Relaxed structures: P4/mmm FePt(001) on F-43m BeTe(110)

6 cells of FePt(001) on 2 of BeTe(110), with [100] along [001]; the film is strained by +3.5% and −2.4% in the plane and −0.6% along its normal. The learned potential PET-MAD placed the film on the substrate, for up to three pairs of terminations. DFT then relaxed up to 6 Å on each side of the interface, with the rest of the substrate held and the rest of the film rigid, and the same atoms of each slab alone.

The interface (20 Be, 24 Fe, 24 Pt and 20 Te atoms), relaxed in r2SCAN+rVV10:
88
Lattice="0 5.6448 0 -7.983 0 0 0 0 46.08" pbc="T T F"
Te -7.978 1.301 6.593
Te -3.986 1.301 6.593
Be -5.982 2.413 7.234
Be -1.99 2.413 7.234
Be -7.981 0.013 8.674
Be -3.989 0.013 8.674
Te -5.985 4.237 8.757
Te -1.993 4.237 8.757
Te -7.981 1.399 10.721
Te -3.989 1.399 10.721
Be -5.985 2.812 10.748
Be -1.994 2.812 10.748
Be -3.991 0 12.718
Be 0 0 12.718
Te -5.987 4.234 12.718
Te -1.996 4.234 12.718
Te -3.991 1.411 14.713
Te 0 1.411 14.713
Be -5.987 2.822 14.713
Be -1.996 2.822 14.713
Be -3.991 0 16.709
Be 0 0 16.709
Te -5.987 4.234 16.709
Te -1.996 4.234 16.709
Te -3.991 1.411 18.705
Te 0 1.411 18.705
Be -5.987 2.822 18.705
Be -1.996 2.822 18.705
Te -5.974 4.267 20.639
Te -1.971 4.225 20.706
Be -7.969 5.634 20.7
Be -3.968 5.636 20.712
Be -5.972 2.795 22.496
Be -1.972 2.774 22.648
Te -7.934 1.378 22.723
Te -3.99 1.407 22.717
Te -6.331 3.991 24.643
Te -2.075 3.973 24.788
Be -6.968 1.067 25.076
Be -4.495 1.054 25.114
Fe -0.421 2.452 26.521
Fe -0.425 5.419 26.545
Fe -5.739 2.412 26.577
Fe -3.11 2.393 26.61
Fe -5.72 5.455 26.613
Fe -3.114 5.486 26.631
Pt -4.422 3.933 28.329
Pt -7.093 1.116 28.426
Pt -1.75 1.118 28.435
Pt -7.082 3.933 28.351
Pt -1.751 3.935 28.387
Pt -4.421 1.122 28.455
Fe -5.749 2.547 30.233
Fe -3.09 2.547 30.237
Fe -0.417 2.543 30.239
Fe -5.75 5.329 30.231
Fe -3.09 5.329 30.233
Fe -0.418 5.331 30.237
Pt -7.074 1.114 32.069
Pt -4.413 1.114 32.069
Pt -1.752 1.114 32.069
Pt -7.074 3.937 32.069
Pt -4.413 3.937 32.069
Pt -1.752 3.937 32.069
Fe -5.744 2.525 33.912
Fe -3.083 2.525 33.912
Fe -0.422 2.525 33.912
Fe -5.744 5.348 33.912
Fe -3.083 5.348 33.912
Fe -0.422 5.348 33.912
Pt -7.074 1.114 35.756
Pt -4.413 1.114 35.756
Pt -1.752 1.114 35.756
Pt -7.074 3.937 35.756
Pt -4.413 3.937 35.756
Pt -1.752 3.937 35.756
Fe -5.744 2.525 37.6
Fe -3.083 2.525 37.6
Fe -0.422 2.525 37.6
Fe -5.744 5.348 37.6
Fe -3.083 5.348 37.6
Fe -0.422 5.348 37.6
Pt -7.074 1.114 39.443
Pt -4.413 1.114 39.443
Pt -1.752 1.114 39.443
Pt -7.074 3.937 39.443
Pt -4.413 3.937 39.443
Pt -1.752 3.937 39.443

The strained slab of P4/mmm FePt(001) alone (24 Fe and 24 Pt atoms), relaxed in r2SCAN+rVV10:
48
Lattice="0 5.6448 0 -7.983 0 0 0 0 25.92" pbc="T T F"
Fe -5.767 2.459 6.573
Fe -3.105 2.459 6.573
Fe -0.445 2.458 6.573
Fe -5.586 5.28 6.574
Fe -2.925 5.28 6.574
Fe -0.264 5.281 6.573
Pt -7.007 1.047 8.369
Pt -4.346 1.047 8.369
Pt -1.685 1.047 8.369
Pt -7.007 3.869 8.369
Pt -4.346 3.869 8.369
Pt -1.685 3.869 8.369
Fe -5.669 2.458 10.211
Fe -3.008 2.458 10.211
Fe -0.347 2.458 10.211
Fe -5.684 5.281 10.211
Fe -3.023 5.281 10.211
Fe -0.362 5.281 10.211
Pt -7.007 1.047 12.038
Pt -4.346 1.047 12.038
Pt -1.685 1.047 12.038
Pt -7.007 3.869 12.038
Pt -4.346 3.869 12.038
Pt -1.685 3.869 12.038
Fe -5.676 2.458 13.882
Fe -3.015 2.458 13.882
Fe -0.354 2.458 13.882
Fe -5.676 5.281 13.882
Fe -3.015 5.281 13.882
Fe -0.354 5.281 13.882
Pt -7.007 1.047 15.726
Pt -4.346 1.047 15.726
Pt -1.685 1.047 15.726
Pt -7.007 3.869 15.726
Pt -4.346 3.869 15.726
Pt -1.685 3.869 15.726
Fe -5.676 2.458 17.569
Fe -3.015 2.458 17.569
Fe -0.354 2.458 17.569
Fe -5.676 5.281 17.569
Fe -3.015 5.281 17.569
Fe -0.354 5.281 17.569
Pt -7.007 1.047 19.413
Pt -4.346 1.047 19.413
Pt -1.685 1.047 19.413
Pt -7.007 3.869 19.413
Pt -4.346 3.869 19.413
Pt -1.685 3.869 19.413

The interface (20 Be, 24 Fe, 24 Pt and 20 Te atoms), relaxed in r2SCAN+rVV10:
88
Lattice="0 5.6448 0 -7.983 0 0 0 0 48" pbc="T T F"
Te -7.978 1.301 7.453
Te -3.986 1.301 7.453
Be -5.982 2.413 8.094
Be -1.99 2.413 8.094
Be -7.981 0.013 9.534
Be -3.989 0.013 9.534
Te -5.985 4.237 9.617
Te -1.993 4.237 9.617
Te -7.981 1.399 11.581
Te -3.989 1.399 11.581
Be -5.985 2.812 11.607
Be -1.994 2.812 11.607
Be -3.991 0 13.577
Be 0 0 13.577
Te -5.987 4.234 13.577
Te -1.996 4.234 13.577
Te -3.991 1.411 15.573
Te 0 1.411 15.573
Be -5.987 2.822 15.573
Be -1.996 2.822 15.573
Be -3.991 0 17.569
Be 0 0 17.569
Te -5.987 4.234 17.569
Te -1.996 4.234 17.569
Te -3.991 1.411 19.565
Te 0 1.411 19.565
Be -5.987 2.822 19.565
Be -1.996 2.822 19.565
Te -1.996 4.262 21.507
Be -7.965 0.005 21.572
Be -4.01 0.006 21.573
Te -5.987 4.227 21.57
Be -1.997 2.721 23.343
Te -7.972 1.408 23.585
Te -4.005 1.41 23.586
Be -5.989 2.816 23.553
Te -1.997 4.13 25.298
Te -5.988 4.272 25.627
Be -3.715 0.144 25.68
Be -0.28 0.146 25.68
Pt -1.997 0.228 27.458
Pt -7.333 2.97 27.616
Pt -4.644 2.97 27.617
Pt -7.321 0.175 27.703
Pt -4.656 0.176 27.704
Pt -1.997 2.949 27.677
Fe -5.989 1.615 29.421
Fe -3.312 1.55 29.397
Fe -0.682 1.55 29.397
Fe -5.989 4.343 29.44
Fe -3.296 4.386 29.392
Fe -0.698 4.386 29.392
Pt -7.32 0.147 31.23
Pt -4.658 0.147 31.229
Pt -1.997 0.145 31.244
Pt -7.325 2.974 31.255
Pt -4.653 2.974 31.255
Pt -1.997 2.969 31.251
Fe -5.989 1.56 33.073
Fe -3.328 1.56 33.073
Fe -0.667 1.56 33.073
Fe -5.989 4.383 33.073
Fe -3.328 4.383 33.073
Fe -0.667 4.383 33.073
Pt -7.319 0.149 34.916
Pt -4.658 0.149 34.916
Pt -1.997 0.149 34.916
Pt -7.319 2.971 34.916
Pt -4.658 2.971 34.916
Pt -1.997 2.971 34.916
Fe -5.989 1.56 36.76
Fe -3.328 1.56 36.76
Fe -0.667 1.56 36.76
Fe -5.989 4.383 36.76
Fe -3.328 4.383 36.76
Fe -0.667 4.383 36.76
Pt -7.319 0.149 38.604
Pt -4.658 0.149 38.604
Pt -1.997 0.149 38.604
Pt -7.319 2.971 38.604
Pt -4.658 2.971 38.604
Pt -1.997 2.971 38.604
Fe -5.989 1.56 40.448
Fe -3.328 1.56 40.448
Fe -0.667 1.56 40.448
Fe -5.989 4.383 40.448
Fe -3.328 4.383 40.448
Fe -0.667 4.383 40.448

The strained slab of P4/mmm FePt(001) alone (24 Fe and 24 Pt atoms), relaxed in r2SCAN+rVV10:
48
Lattice="0 5.6448 0 -7.983 0 0 0 0 25.92" pbc="T T F"
Pt -7.33 0.121 6.595
Pt -4.669 0.121 6.595
Pt -2.008 0.121 6.595
Pt -7.33 2.944 6.595
Pt -4.669 2.944 6.595
Pt -2.008 2.944 6.595
Fe -5.999 1.532 8.347
Fe -3.338 1.532 8.347
Fe -0.677 1.532 8.347
Fe -5.999 4.355 8.347
Fe -3.338 4.355 8.347
Fe -0.677 4.355 8.347
Pt -7.329 0.121 10.214
Pt -4.668 0.121 10.214
Pt -2.007 0.121 10.214
Pt -7.329 2.943 10.214
Pt -4.668 2.943 10.214
Pt -2.007 2.943 10.214
Fe -5.999 1.532 12.038
Fe -3.338 1.532 12.038
Fe -0.677 1.532 12.038
Fe -5.999 4.354 12.038
Fe -3.338 4.354 12.038
Fe -0.677 4.354 12.038
Pt -7.329 0.121 13.882
Pt -4.668 0.121 13.882
Pt -2.007 0.121 13.882
Pt -7.329 2.943 13.882
Pt -4.668 2.943 13.882
Pt -2.007 2.943 13.882
Fe -5.999 1.532 15.726
Fe -3.338 1.532 15.726
Fe -0.677 1.532 15.726
Fe -5.999 4.354 15.726
Fe -3.338 4.354 15.726
Fe -0.677 4.354 15.726
Pt -7.329 0.121 17.569
Pt -4.668 0.121 17.569
Pt -2.007 0.121 17.569
Pt -7.329 2.943 17.569
Pt -4.668 2.943 17.569
Pt -2.007 2.943 17.569
Fe -5.999 1.532 19.413
Fe -3.338 1.532 19.413
Fe -0.677 1.532 19.413
Fe -5.999 4.354 19.413
Fe -3.338 4.354 19.413
Fe -0.677 4.354 19.413
